Relaxed surfaces of ZnGa2SiAs4 (I-42m)

Miller indices refer to the conventional cell with roughly a = 5.7 Å, c = 11.3 Å. A slab's termination, or an adsorbate's site, needn't be the most stable one. Unless it was free, the lattice is the bulk crystal's, which may come from another functional.

A (103) slab (32 As, 16 Ga, 8 Si and 8 Zn atoms), relaxed in r2SCAN+rVV10 with the first 22 atoms held:
64
Lattice="10.4703 0 0 3.0149 10.8248 0 0 0 26.2877" pbc="T T F"
As 5.113 2.913 11.263
As 6.621 8.326 11.263
Zn 7.374 3.779 11.6
Zn 8.881 9.191 11.6
As 8.862 1.87 11.938
As 10.369 7.282 11.938
Ga 11.102 2.74 12.372
Ga 12.609 8.153 12.372
As 2.174 0.889 12.767
As 3.682 6.302 12.767
Si 4.359 1.702 13.144
Si 5.866 7.115 13.144
As 7.316 5.289 13.52
As 8.824 10.702 13.52
Ga 8.087 0.664 13.916
Ga 9.594 6.076 13.916
As 11.062 4.173 14.35
As 12.569 9.585 14.35
Zn 2.852 5.038 14.687
Zn 4.359 10.45 14.687
As 4.339 3.129 15.025
As 5.847 8.541 15.025
As 7.348 8.036 7.258
As 5.494 3.497 7.536
Si 5.464 9.251 7.846
As 9.345 1.481 7.937
As 11.267 6.956 7.955
Ga 9.533 8.667 8.193
Ga 7.81 3.347 8.277
Zn 3.103 7.915 8.456
As 2.808 0.584 8.749
As 4.606 5.612 8.674
Zn 0.96 2.233 8.847
Ga 5.044 1.641 9.18
Ga 6.635 6.795 9.314
As 9.608 10.565 9.67
As 8.345 5.139 9.763
Si 8.83 0.471 10.005
Si 10.558 5.939 9.983
As 1.426 4.033 10.41
As 2.844 9.446 10.417
Ga 3.723 4.833 10.802
Ga 5.12 10.239 10.852
Ga 8.094 9.425 15.438
Ga 6.534 4.047 15.498
As 8.128 2.19 15.879
As 9.61 7.558 15.851
Si 10.295 3.072 16.327
Si 11.784 8.428 16.262
As 2.781 6.635 16.51
As 1.376 1.26 16.633
Ga 5.091 7.215 16.983
Ga 3.69 2.032 17.111
Zn 7.486 0.447 17.417
As 8.093 10.794 17.534
As 6.176 5.141 17.646
Zn 8.751 6.342 17.852
Ga 2.145 4.924 18.048
Ga 3.671 10.299 18.063
As 11.851 9.533 18.335
As 10.247 4.319 18.356
Si 7.411 8.725 18.462
As 4.239 3.836 18.76
As 5.17 8.646 19.036

A (001) slab (12 As, 6 Ga, 3 Si and 3 Zn atoms), relaxed in r2SCAN+rVV10:
24
Lattice="5.6184 0 0 0 5.6184 0 0 0 30.5654" pbc="T T F"
Ga 0 2.809 8.137
As 1.708 1.295 8.249
As 3.911 4.323 8.249
Zn 0 0 9.648
Si 2.809 2.809 9.752
As 4.192 1.429 11.089
As 1.426 4.189 11.089
Ga 2.809 0 12.512
Ga 0 2.809 12.511
As 1.371 1.372 13.933
As 4.248 4.246 13.933
Si 0 0 15.283
Zn 2.809 2.809 15.283
As 4.248 1.372 16.632
As 1.371 4.246 16.632
Ga 2.809 0 18.053
Ga 0 2.809 18.054
As 1.426 1.429 19.476
As 4.192 4.189 19.476
Si 2.809 2.809 20.814
Zn 0 0 20.918
As 3.911 1.295 22.317
As 1.708 4.323 22.317
Ga 0 2.809 22.429

A (103) slab (32 As, 16 Ga, 8 Si and 8 Zn atoms), relaxed in r2SCAN+rVV10:
64
Lattice="5.6184 0 0 0 20.1729 0 0 0 26.2877" pbc="T T F"
As 1.387 4.912 7.121
Si 0.696 2.727 7.656
As 3.472 14.344 7.684
As 1.747 8.863 7.921
As 4.275 18.667 7.934
Ga 0.368 6.866 8.137
Ga 2.95 16.643 8.339
Zn 2.96 0.415 8.675
As 4.193 2.582 8.659
Zn 0.514 10.726 8.805
As 1.614 13.02 8.86
Ga 2.829 4.576 9.093
Ga 5.354 14.526 9.38
As 4.159 6.575 9.652
As 1.07 16.549 9.817
Si 2.847 8.527 9.968
Si 5.4 18.495 10.003
As 1.229 0.176 10.365
As 4.222 10.445 10.389
Ga 5.548 2.217 10.721
Ga 2.732 12.372 10.934
As 1.423 4.153 11.092
Zn 0.045 6.12 11.537
As 4.175 14.227 11.478
Zn 2.648 16.146 11.694
As 1.48 8.093 11.887
As 4.089 18.111 11.943
Ga 5.595 9.962 12.385
Ga 2.643 20.027 12.35
As 4.077 1.842 12.637
As 1.345 11.921 12.881
Si 2.768 3.766 12.983
Si 5.577 13.805 13.304
As 4.154 5.651 13.407
As 1.268 15.73 13.65
Ga 2.786 7.61 13.903
Ga 5.453 17.718 13.937
As 1.28 19.633 14.345
As 4.289 9.478 14.401
Zn 5.457 1.426 14.594
As 1.366 3.345 14.809
Zn 2.854 11.451 14.751
As 4.232 13.418 15.196
Ga 5.541 5.199 15.353
Ga 2.739 15.354 15.566
As 1.413 7.127 15.898
As 4.038 17.395 15.923
Si 0.038 9.044 16.319
Si 2.591 19.249 16.285
As 3.879 1.022 16.471
As 1.35 10.996 16.636
Ga 2.545 3.045 16.908
Ga 0.02 12.996 17.195
As 4.423 4.551 17.428
Zn 3.323 6.846 17.483
As 1.384 14.989 17.629
Zn 0.151 17.157 17.613
Ga 0.141 0.929 17.949
Ga 3.178 10.706 18.151
As 4.556 8.708 18.367
As 1.466 19.077 18.354
As 0.663 3.227 18.603
Si 3.505 14.844 18.632
As 4.196 12.659 19.167

A (103) slab (16 As, 8 Ga, 4 Si and 4 Zn atoms), relaxed in r2SCAN+rVV10 with the first 12 atoms held:
32
Lattice="5.6184 0 0 -2.8092 10.0864 0 0 0 25.9113" pbc="T T F"
Ga 0 2.22 10.829
As 1.44 4.144 11.263
Zn 0 6.09 11.6
As 1.44 8.035 11.938
Ga 0 9.959 12.372
As 4.179 1.856 12.767
Si 2.809 3.742 13.144
As -1.44 5.629 13.52
Ga 2.809 7.612 13.916
As -1.369 9.536 14.35
Zn 0 1.395 14.687
As 1.44 3.341 15.025
As 1.446 4.882 7.2
Si 0.755 2.712 7.73
As 1.645 8.824 7.945
Ga 0.338 6.801 8.179
Zn 3.033 0.54 8.73
As 4.276 2.649 8.785
Ga 2.821 4.561 9.238
As -1.492 6.563 9.711
Si 2.745 8.47 9.999
As 1.354 0.224 10.437
Ga -0.033 5.21 15.477
As 1.399 7.2 15.933
Si -0.02 9.125 16.293
As 4.017 1.021 16.544
Ga 2.678 3.059 17.084
As -1.116 4.628 17.594
Zn 3.292 7.012 17.555
Ga 0.282 0.897 18.009
As -1.136 8.962 18.365
As 0.753 3.195 18.746

A (110) slab (20 As, 10 Ga, 5 Si and 5 Zn atoms), relaxed in r2SCAN+rVV10 with the first 16 atoms held:
40
Lattice="6.8187 0 0 -2.1893 6.4577 0 0 0 31.8676" pbc="T T F"
Zn 0 0 12.979
As 2.284 0.868 12.979
Si 2.315 3.229 12.979
As 4.541 4.016 12.979
As 1.217 4.016 14.916
Ga 3.409 0 14.966
As 5.721 0.787 15.015
Ga -1.095 3.229 14.966
Si 0 0 16.952
As 2.226 0.787 16.952
Zn 2.315 3.229 16.952
As 4.599 4.097 16.952
Ga 3.409 0 18.938
As 5.721 0.787 18.888
Ga -1.095 3.229 18.938
As 1.217 4.016 18.988
As 1.348 3.922 6.606
As 5.87 0.68 6.944
Ga -0.697 3.077 7.459
Ga 1.492 6.13 7.459
Zn 2.237 3.285 8.851
As 2.236 0.821 9.015
As 4.57 4.077 9.015
Si -2.17 6.444 8.974
As 5.747 0.768 10.937
Ga 3.427 0.006 11.008
Ga 5.724 3.211 11.008
As 1.225 4.01 11.013
As 2.303 0.862 20.944
Si 2.318 3.227 20.909
As 4.553 4 20.944
Zn -2.171 6.445 20.909
As 1.218 4.015 22.838
As 5.714 0.792 22.98
Ga -1.096 3.247 22.984
Ga 1.202 6.453 22.984
Si -1.838 6.206 24.446
Zn 2.655 2.985 24.48
As 2.353 0.645 25.131
As 4.774 4.022 25.131

A (102) slab (36 As, 18 Ga, 9 Si and 9 Zn atoms), relaxed in r2SCAN+rVV10 with the first 24 atoms held:
72
Lattice="5.6184 0 0 0 15.7833 0 0 0 29.8204" pbc="T T F"
As 1.369 1.815 12.938
Ga 0 3.837 12.937
Zn 0 7.783 12.937
As 1.44 9.757 12.888
Ga 0 11.729 12.937
As 1.369 13.751 12.937
Si 0 15.675 12.937
As 1.44 5.809 12.987
Ga 2.809 1.837 14.91
As 4.179 3.86 14.91
Si 2.809 5.783 14.91
As 4.179 7.707 14.91
Ga 2.809 9.729 14.91
Zn 2.809 13.675 14.91
As 4.249 15.649 14.861
As 4.249 11.701 14.96
As 1.44 5.757 16.834
As 1.44 1.809 16.932
Zn 0 3.783 16.883
Ga 0 7.729 16.883
As 1.369 9.751 16.883
Si 0 11.675 16.883
As 1.369 13.599 16.883
Ga 0 15.621 16.883
As 4.45 7.894 6.668
As 4.305 11.888 6.728
As 4.493 3.87 6.867
As 4.311 15.649 6.853
Zn 3.247 5.92 7.391
Ga 3.247 9.8 7.427
Ga 3.198 1.947 7.509
Si 3.21 13.719 7.519
Si 5.61 3.913 8.921
As 1.373 5.826 8.948
Ga 5.536 7.811 8.851
Zn 5.583 11.75 8.907
As 1.362 1.977 9.042
As 1.417 9.784 9.031
As 1.429 13.721 8.982
Ga 0.039 15.731 8.954
As 4.276 3.886 10.897
As 4.199 7.861 10.941
As 4.191 11.685 10.946
Zn 2.846 1.906 10.999
Ga 2.798 5.851 10.95
Si 2.795 9.768 10.965
Ga 2.841 13.709 11.01
As 4.269 15.692 10.992
Zn 2.846 9.661 18.822
As 4.269 11.658 18.828
Ga 2.841 13.641 18.811
Si 2.795 1.799 18.856
As 4.199 3.705 18.879
Ga 2.798 5.716 18.87
As 4.276 7.681 18.923
As 4.191 15.665 18.875
As 1.417 1.783 20.789
As 1.362 9.589 20.778
As 1.429 13.629 20.838
As 1.373 5.74 20.872
Si 5.61 7.654 20.899
Ga 0.039 11.619 20.867
Zn 5.583 15.6 20.914
Ga 5.536 3.756 20.969
Ga 3.198 9.619 22.311
Si 3.21 13.631 22.301
Ga 3.247 1.767 22.394
Zn 3.247 5.647 22.429
As 4.493 7.696 22.953
As 4.311 11.701 22.967
As 4.305 15.462 23.093
As 4.45 3.673 23.152

A (116) slab (28 As, 14 Ga, 7 Si and 7 Zn atoms), relaxed in r2SCAN+rVV10 with the first 24 atoms held:
56
Lattice="7.9456 0 0 0 13.1439 0 0 0 24.4403" pbc="T T F"
As 2.036 12.448 10.32
As 5.909 12.448 10.32
As 0 5.95 10.362
As 3.973 5.859 10.404
Ga 1.986 1.704 10.77
Ga 5.959 1.704 10.77
Si 0 8.276 10.77
Zn 3.973 8.276 10.77
As 3.973 2.348 12.037
As 1.937 8.845 11.995
As 6.009 8.845 11.995
As 0 2.257 12.079
Zn 0 4.673 12.445
Si 3.973 4.673 12.445
Ga 1.986 11.245 12.445
Ga 5.959 11.245 12.445
As 2.036 5.243 13.67
As 5.909 5.243 13.67
As 0 11.889 13.712
As 3.973 11.798 13.754
Si 0 1.071 14.12
Zn 3.973 1.071 14.12
Ga 1.986 7.643 14.12
Ga 5.959 7.643 14.12
As 2.717 6.406 6.838
As 5.235 6.427 6.831
As 4.637 12.948 6.88
As 7.168 13.087 6.903
Zn 3.917 1.9 7.766
Ga 2.103 8.475 7.841
Ga 5.838 8.507 7.815
Si 7.674 1.958 7.863
As 1.811 2.85 8.529
As 0.001 9.436 8.645
As 5.855 3.079 8.669
As 3.968 9.689 8.703
Ga 2.019 5.368 9.019
Ga 5.929 5.5 9.048
Si 4.036 12.033 9.029
Zn 7.928 11.954 9.041
As 5.998 1.624 15.333
As 1.946 1.683 15.333
As 0.027 8.227 15.41
As 3.96 8.353 15.368
Ga 5.855 4.029 15.919
Ga 2.08 4.152 15.91
Zn 7.922 10.636 15.944
Si 3.965 10.695 15.878
Zn 4.622 6.613 16.95
Si 7.082 6.645 16.875
Ga 1.255 13.123 16.969
Ga 6.724 13.11 17.011
As 0.02 4.592 17.172
As 2.09 10.938 17.271
As 5.83 10.945 17.286
As 3.961 4.371 17.402

A (100) slab (16 As, 8 Ga, 4 Si and 4 Zn atoms), relaxed in r2SCAN+rVV10 with the first 16 atoms held:
32
Lattice="5.6184 0 0 0 11.0836 0 0 0 26.5461" pbc="T T F"
As 1.44 1.351 11.149
As 4.179 9.733 11.149
As 4.249 4.191 11.219
As 1.369 6.893 11.219
Zn 0 0 12.588
Ga 2.809 2.771 12.588
Si 0 5.542 12.588
Ga 2.809 8.313 12.588
As 4.179 1.351 14.028
As 1.369 4.191 13.958
As 4.249 6.893 13.958
As 1.44 9.733 14.028
Si 2.809 0 15.398
Ga 0 2.771 15.398
Zn 2.809 5.542 15.398
Ga 0 8.313 15.398
Zn 0.145 0.193 8.041
As 4.107 1.774 8.338
As 1.858 9.715 8.31
Ga 0.253 3.032 9.731
Si 2.972 0.198 9.774
Zn 2.069 4.727 10.01
Ga 0.426 8.771 10.037
As 4.38 4.197 16.808
As 1.244 6.895 16.812
As 1.331 1.243 16.863
As 4.294 9.85 16.868
Ga 2.509 3.125 17.798
Ga 3.12 7.964 17.8
Si 0.003 5.545 18.288
As 1.875 4.665 19.603
As 3.75 6.422 19.604
